Relaxed structures from a DFT study of cleavage through a sheet of P on N sites in the (10-10) plane of AlN (P63mc); wurtzite structure, 1.62 P per nm² or 1 per 4 primitive cells of the plane, neutral cell, cut between atomic planes 1.79 Å apart, with Al and N outermost on both sides

They can include metastable forms, forms that only their symmetry keeps from distorting, and reference structures, such as a clean host or a free molecule. Many lattices were held, and may come from another functional. Learned potentials proposed many of the starting structures, and made any amorphous part.

A slab (32 Al, 31 N and 1 P atoms), relaxed in r2SCAN with the first 16 atoms held:
64
Lattice="6.2097 -4.9754 0 6.2097 4.9754 0 0 0 21.5" pbc="T T F"
N 6.209 -4.375 9.835
Al 3.105 -2.476 9.835
Al 6.209 -2.476 9.835
Al 9.314 -2.476 9.835
N 3.105 0.6 9.835
N 6.209 0.6 9.835
N 9.314 0.6 9.835
Al 6.209 2.499 9.835
Al 6.209 -4.964 11.628
N 3.105 -1.887 11.628
N 6.209 -1.887 11.628
N 9.314 -1.887 11.628
Al 3.105 0.011 11.628
Al 6.209 0.011 11.628
Al 9.314 0.011 11.628
N 6.209 3.088 11.628
N 3.105 -2.383 6.313
N 6.209 -2.383 6.313
N 9.314 -2.383 6.313
N 6.209 2.592 6.315
Al 6.209 -4.111 6.565
Al 3.105 0.864 6.567
Al 6.209 0.863 6.569
Al 9.314 0.864 6.567
Al 4.657 -1.792 7.029
Al 7.762 -1.792 7.029
Al 4.657 3.183 7.029
Al 7.762 3.183 7.029
N 1.552 0.1 7.104
N 4.656 0.1 7.106
N 7.762 0.1 7.106
N 10.867 0.1 7.104
N 4.657 -1.899 8.987
N 7.762 -1.899 8.987
Al 1.553 -0.028 9.016
Al 4.658 -0.029 9.02
Al 7.76 -0.029 9.02
Al 10.866 -0.028 9.016
N 4.657 3.078 8.988
N 7.762 3.078 8.988
Al 4.664 -2.482 12.491
Al 7.755 -2.482 12.491
N 1.541 0.6 12.534
N 4.659 0.594 12.487
N 7.759 0.594 12.487
N 10.878 0.6 12.534
Al 4.658 2.479 12.476
Al 7.761 2.479 12.476
N 4.669 -1.855 14.314
N 7.75 -1.855 14.314
N 4.642 3.11 14.29
N 7.777 3.11 14.29
Al 1.636 0.016 14.397
Al 10.782 0.016 14.397
Al 4.686 0.056 14.36
Al 7.732 0.056 14.36
Al 3.099 2.379 14.952
Al 6.209 2.432 14.993
Al 9.32 2.379 14.952
Al 6.209 -2.488 15.093
N 3.164 0.636 15.131
N 9.255 0.636 15.131
N 6.209 0.663 15.138
P 6.209 -4.517 16.011

A periodic cell of the crystal with a sheet of the guest (32 Al, 31 N and 1 P atoms), relaxed in r2SCAN with its height free:
64
Lattice="6.2097 -4.9754 0 6.2097 4.9754 0 0 0 10.8861" pbc="T T T"
N 3.113 -1.901 0.894
N 9.309 -1.901 0.894
N 6.211 -1.795 0.944
Al 3.095 0.004 0.901
Al 9.327 0.004 0.901
Al 6.211 0.088 0.933
N 6.211 3.006 0.963
Al 6.211 4.878 1.174
Al 4.672 -2.47 1.816
Al 7.75 -2.47 1.816
N 4.635 0.595 1.827
N 7.787 0.595 1.827
Al 4.629 2.473 1.835
Al 7.794 2.473 1.835
N 1.582 0.594 1.894
N 10.841 0.594 1.894
N 4.661 -1.897 3.625
N 7.761 -1.897 3.625
Al 4.663 0.001 3.615
Al 7.759 0.001 3.615
N 4.653 3.083 3.631
N 7.769 3.083 3.631
Al 1.575 0.008 3.673
Al 10.847 0.008 3.673
Al 3.111 -2.483 4.53
Al 6.211 -2.486 4.536
Al 9.311 -2.483 4.53
N 3.131 0.598 4.531
N 6.211 0.592 4.523
N 9.291 0.598 4.531
Al 6.211 2.496 4.529
N 6.211 -4.387 4.552
N 3.113 -1.892 6.324
N 6.211 -1.907 6.341
N 9.31 -1.892 6.324
Al 3.139 0.003 6.302
Al 6.211 -0.006 6.32
Al 9.283 0.003 6.302
N 6.211 3.088 6.334
Al 6.211 -4.962 6.357
N 1.605 0.594 7.197
N 4.672 0.597 7.22
N 7.75 0.597 7.22
N 10.817 0.594 7.197
Al 4.654 2.48 7.214
Al 7.768 2.48 7.214
Al 4.654 -2.473 7.258
Al 7.768 -2.473 7.258
Al 1.773 -0.099 8.931
Al 10.649 -0.099 8.931
N 4.63 -1.793 9.029
N 7.792 -1.793 9.029
Al 4.678 0.091 9.04
Al 7.745 0.091 9.04
N 4.612 3.008 9.023
N 7.81 3.008 9.023
P 6.211 -4.365 9.991
Al 3.144 -2.491 9.974
Al 9.278 -2.491 9.974
Al 6.211 -2.148 9.978
N 3.155 0.599 9.981
N 6.211 0.623 9.986
N 9.267 0.599 9.981
Al 6.211 2.566 9.977
